Relaxed structures: R-3c LaAlO3(10-14) on Fd-3m La2Zr2O7(110)

2 cells of LaAlO3(10-14) on 1 of La2Zr2O7(110), with [20-2-1] along [1-10]; the film is strained by +0.9% and +0.8% in the plane and −0.3% along its normal. The learned potential PET-MAD placed the film on the substrate, for up to three pairs of terminations. DFT then relaxed up to 6 Å on each side of the interface, with the rest of the substrate held and the rest of the film rigid, and the same atoms of each slab alone.

The interface (28 Al, 48 La, 154 O and 20 Zr atoms), relaxed in r2SCAN+rVV10:
250
Lattice="7.6252 0 0 0 10.7837 0 0 0 53.76" pbc="T T F"
O 1.7 8.136 7.331
O 5.925 8.134 7.337
La 3.809 9.623 7.56
Zr 0 9.255 7.657
O 1.493 0.008 7.884
O 6.132 0.007 7.883
O 3.814 0.68 9.205
La 1.927 6.744 9.337
La 5.697 6.744 9.332
O 0 2.134 9.425
O 3.813 5.228 9.415
O 3.81 8.34 9.371
Zr 1.81 1.202 9.5
Zr 5.815 1.199 9.499
O 0 5.549 9.483
O 0.003 8.571 9.49
O 2.254 2.711 10.877
O 5.368 2.712 10.872
O 1.597 10.747 11.023
O 6.027 10.748 11.024
Zr 3.811 4.118 11.183
La 7.624 4.053 11.177
La 3.812 9.314 11.412
Zr 0 9.361 11.403
O 2.242 5.39 11.687
O 5.381 5.387 11.692
O 1.597 8.108 11.665
O 6.028 8.105 11.66
O 3.813 0 13.222
La 1.906 1.348 13.222
La 5.719 1.348 13.222
O 0 2.696 13.222
O 3.813 3.158 13.222
O 0 5.854 13.222
Zr 1.906 6.74 13.222
Zr 5.719 6.74 13.222
O 3.813 7.626 13.222
O 0 10.322 13.222
O 2.233 5.392 14.802
O 5.392 5.392 14.802
O 1.579 8.088 14.802
O 6.046 8.088 14.802
La 0 4.044 15.129
Zr 3.813 4.044 15.129
Zr 0 9.436 15.129
La 3.813 9.436 15.129
O 1.579 0 15.455
O 6.046 0 15.455
O 2.233 2.696 15.455
O 5.392 2.696 15.455
O 3.813 0.462 17.035
Zr 1.906 1.348 17.035
Zr 5.719 1.348 17.035
O 0 2.234 17.035
O 3.813 4.93 17.035
O 0 5.392 17.035
La 1.906 6.74 17.035
La 5.719 6.74 17.035
O 3.813 8.088 17.035
O 0 8.55 17.035
O 1.579 0 18.614
O 6.046 0 18.614
O 2.233 2.696 18.614
O 5.392 2.696 18.614
La 0 4.044 18.941
Zr 3.813 4.044 18.941
Zr 0 9.436 18.941
La 3.813 9.436 18.941
O 2.233 5.392 19.268
O 5.392 5.392 19.268
O 1.579 8.088 19.268
O 6.046 8.088 19.268
O 3.813 0 20.847
La 1.906 1.348 20.847
La 5.719 1.348 20.847
O 0 2.696 20.847
O 3.813 3.158 20.847
O 0 5.854 20.847
Zr 1.906 6.74 20.847
Zr 5.719 6.74 20.847
O 3.813 7.626 20.847
O 0 10.322 20.847
O 2.244 5.398 22.396
O 5.383 5.396 22.394
O 1.587 8.104 22.404
O 6.04 8.103 22.405
La 3.813 9.296 22.642
Zr 0 9.348 22.71
La 0 4.097 22.873
Zr 3.813 4.115 22.869
O 1.606 10.751 23.072
O 6.02 10.751 23.072
O 2.232 2.719 23.153
O 5.394 2.719 23.155
Zr 1.801 1.257 24.546
Zr 5.826 1.256 24.547
O 0.002 5.53 24.637
O 3.814 8.315 24.649
O 0.002 8.509 24.625
O 0.001 2.18 24.659
O 3.814 5.159 24.656
La 1.96 6.721 24.749
La 5.668 6.721 24.751
O 3.814 0.83 24.899
O 1.461 0.007 26.16
O 6.167 0.009 26.164
Zr 0.001 9.306 26.471
La 3.811 9.797 26.47
O 1.837 8.073 26.787
O 5.797 8.066 26.784
O 3.8 0.818 28.328
O 7.607 3.048 28.447
O 3.806 6.353 28.361
O 0.005 8.83 28.466
La 1.898 7.447 29.136
La 5.678 7.481 29.137
La 5.684 2.06 29.336
La 1.863 2.055 29.35
O 5.696 4.698 29.372
O 1.868 4.79 29.366
Al 7.599 4.559 29.499
Al 3.794 4.956 29.496
O 5.686 10.169 29.532
O 1.874 10.295 29.571
Al 7.598 10.086 29.695
Al 3.789 10.352 29.658
O 3.75 3.285 30.45
O 7.558 6.281 30.415
O 3.741 8.667 30.458
O 7.533 0.924 30.566
O 3.863 0.617 31.039
O 0.025 3.623 31.013
O 3.834 5.948 30.979
O 0.02 9.015 31.066
O 1.887 2.005 32.073
Al 3.794 2.078 32.119
Al 7.605 2.141 32.114
O 5.694 2.217 32.114
La 1.881 4.817 32.114
La 5.698 4.805 32.112
O 1.885 7.382 32.107
Al 3.792 7.438 32.067
Al 7.609 7.505 32.078
O 5.696 7.565 32.114
La 5.696 10.148 32.179
La 1.887 10.172 32.179
O 7.538 0.692 33.383
O 3.701 3.502 33.365
O 7.536 6.069 33.352
O 3.717 8.891 33.361
O 3.869 0.815 33.527
O 0.087 3.373 33.522
O 3.875 6.197 33.504
O 0.074 8.759 33.531
La 1.888 2.094 34.781
La 5.7 2.093 34.782
O 5.7 4.652 34.767
Al 3.797 4.787 34.782
Al 7.61 4.788 34.782
O 1.894 4.923 34.793
La 1.888 7.485 34.781
La 5.7 7.485 34.782
O 5.7 10.044 34.767
Al 3.797 10.179 34.782
Al 7.61 10.18 34.782
O 1.894 10.315 34.793
O 3.903 0.826 36.032
O 0.068 3.36 36.031
O 3.903 6.218 36.032
O 0.068 8.752 36.031
O 7.503 0.66 36.195
O 3.71 3.518 36.194
O 7.503 6.052 36.195
O 3.71 8.91 36.194
O 1.881 1.956 37.43
Al 3.79 2.092 37.444
Al 7.603 2.091 37.444
La 1.881 4.789 37.445
La 5.694 4.79 37.444
O 1.881 7.348 37.43
Al 3.79 7.484 37.444
Al 7.603 7.483 37.444
La 1.881 10.181 37.445
La 5.694 10.181 37.444
O 5.7 2.227 37.456
O 5.7 7.619 37.456
O 3.874 0.664 38.694
O 0.083 3.522 38.695
O 3.874 6.056 38.694
O 0.083 8.913 38.695
O 7.515 0.822 38.856
O 3.683 3.356 38.857
O 7.515 6.214 38.856
O 3.683 8.748 38.857
La 1.874 2.094 40.106
La 5.686 2.093 40.107
O 5.686 4.652 40.092
Al 3.783 4.787 40.107
Al 7.595 4.788 40.107
O 1.88 4.923 40.118
La 1.874 7.485 40.106
La 5.686 7.485 40.107
O 5.686 10.044 40.092
Al 3.783 10.179 40.107
Al 7.595 10.18 40.107
O 1.88 10.315 40.118
O 7.504 0.801 41.371
O 3.709 3.379 41.37
O 7.504 6.193 41.371
O 3.709 8.771 41.37
O 3.874 0.698 41.49
O 0.047 3.483 41.487
O 3.874 6.09 41.49
O 0.047 8.875 41.487
O 1.881 1.99 42.771
Al 3.787 2.11 42.772
Al 7.598 2.074 42.772
O 5.696 2.192 42.789
La 1.872 4.793 42.755
La 5.685 4.786 42.758
O 1.881 7.382 42.771
Al 3.787 7.501 42.772
Al 7.598 7.466 42.772
O 5.696 7.583 42.789
La 1.872 10.184 42.755
La 5.685 10.178 42.758
O 7.549 0.607 43.878
O 3.725 3.575 43.88
O 7.549 5.998 43.878
O 3.725 8.967 43.88
O 3.842 0.833 44.329
O 0.038 3.35 44.329
O 3.842 6.225 44.329
O 0.038 8.742 44.329
Al 3.787 4.563 45.368
Al 7.604 5.011 45.369
Al 3.787 9.955 45.368
Al 7.604 10.403 45.369
La 1.894 2.08 45.495
La 5.708 2.106 45.493
O 5.705 4.729 45.47
O 1.892 4.845 45.482
La 1.894 7.472 45.495
La 5.708 7.498 45.493
O 5.705 10.12 45.47
O 1.892 10.237 45.482
O 7.583 1.097 46.447
O 3.773 3.082 46.448
O 7.583 6.489 46.447
O 3.773 8.474 46.448

The strained slab of R-3c LaAlO3(10-14) alone (28 Al, 28 La and 84 O atoms), relaxed in r2SCAN+rVV10:
140
Lattice="7.6252 0 0 0 10.7837 0 0 0 32" pbc="T T F"
O 3.802 1.089 6.991
O 7.617 3.094 6.991
O 3.801 6.481 6.991
O 7.617 8.486 6.991
La 1.874 2.083 7.933
La 5.687 2.1 7.931
La 1.874 7.475 7.933
La 5.687 7.492 7.931
O 5.69 4.742 7.96
O 1.878 4.833 7.971
O 5.69 10.134 7.961
O 1.878 10.225 7.971
Al 7.602 4.563 8.068
Al 3.794 5.012 8.068
Al 7.603 9.955 8.068
Al 3.793 10.404 8.068
O 7.553 0.838 9.096
O 3.748 3.345 9.095
O 7.552 6.23 9.095
O 3.748 8.737 9.095
O 3.849 0.602 9.556
O 0.025 3.582 9.557
O 3.849 5.994 9.556
O 0.025 8.974 9.557
O 1.887 1.994 10.639
O 1.887 7.385 10.639
Al 3.795 2.069 10.665
Al 7.609 2.114 10.665
O 5.7 2.188 10.658
La 1.888 4.791 10.679
La 5.7 4.785 10.68
Al 3.795 7.461 10.665
Al 7.609 7.506 10.665
O 5.7 7.58 10.658
La 1.888 10.183 10.679
La 5.7 10.177 10.68
O 7.537 0.697 11.943
O 3.71 3.485 11.94
O 7.537 6.089 11.943
O 3.709 8.877 11.94
O 3.877 0.801 12.066
O 0.084 3.383 12.065
O 3.877 6.193 12.066
O 0.084 8.774 12.065
La 1.89 2.092 13.337
La 5.702 2.091 13.338
O 5.702 4.65 13.323
Al 3.799 4.786 13.338
Al 7.612 4.787 13.338
O 1.896 4.921 13.349
La 1.89 7.484 13.337
La 5.702 7.483 13.338
O 5.702 10.042 13.323
Al 3.799 10.178 13.338
Al 7.612 10.178 13.338
O 1.896 10.313 13.349
O 3.905 0.824 14.588
O 0.07 3.359 14.587
O 3.905 6.216 14.588
O 0.07 8.751 14.587
O 3.712 3.517 14.75
O 3.712 8.908 14.75
O 7.505 0.659 14.751
O 7.505 6.051 14.751
O 1.882 1.954 15.986
Al 3.792 2.091 16
Al 7.605 2.09 16
O 5.702 2.225 16.012
La 1.883 4.787 16.001
La 5.696 4.788 16
O 1.882 7.346 15.986
Al 3.792 7.482 16
Al 7.605 7.482 16
O 5.702 7.617 16.012
La 1.883 10.179 16.001
La 5.696 10.18 16
O 3.876 0.663 17.25
O 3.876 6.055 17.25
O 0.085 3.52 17.251
O 0.085 8.912 17.251
O 7.517 0.821 17.412
O 3.685 3.355 17.413
O 7.517 6.213 17.412
O 3.685 8.747 17.413
O 5.688 4.65 18.648
O 5.688 10.042 18.648
La 1.876 2.092 18.662
La 5.688 2.091 18.663
Al 3.785 4.786 18.663
Al 7.597 4.787 18.663
O 1.882 4.921 18.674
La 1.876 7.484 18.662
La 5.688 7.483 18.663
Al 3.785 10.178 18.663
Al 7.597 10.178 18.663
O 1.882 10.313 18.674
O 7.506 0.8 19.928
O 3.711 3.377 19.926
O 7.506 6.192 19.928
O 3.711 8.769 19.926
O 3.876 0.697 20.046
O 0.049 3.481 20.044
O 3.876 6.089 20.046
O 0.049 8.873 20.044
O 1.883 1.989 21.327
Al 3.789 2.108 21.328
Al 7.6 2.072 21.328
O 5.697 2.19 21.345
La 1.874 4.791 21.311
La 5.687 4.785 21.314
O 1.883 7.38 21.327
Al 3.789 7.5 21.328
Al 7.6 7.464 21.328
O 5.697 7.582 21.345
La 1.874 10.183 21.311
La 5.687 10.177 21.314
O 7.551 0.605 22.435
O 3.727 3.574 22.436
O 7.551 5.997 22.435
O 3.727 8.965 22.436
O 3.844 0.831 22.885
O 0.04 3.349 22.885
O 3.844 6.223 22.885
O 0.04 8.74 22.885
Al 3.789 4.562 23.924
Al 7.606 5.01 23.925
Al 3.789 9.954 23.924
Al 7.606 10.401 23.925
La 5.71 2.105 24.049
O 5.707 4.727 24.026
O 1.894 4.843 24.038
La 5.71 7.497 24.049
O 5.707 10.119 24.026
O 1.894 10.235 24.038
La 1.896 2.078 24.051
La 1.896 7.47 24.051
O 7.585 1.096 25.004
O 3.775 3.08 25.004
O 7.585 6.488 25.004
O 3.775 8.472 25.004
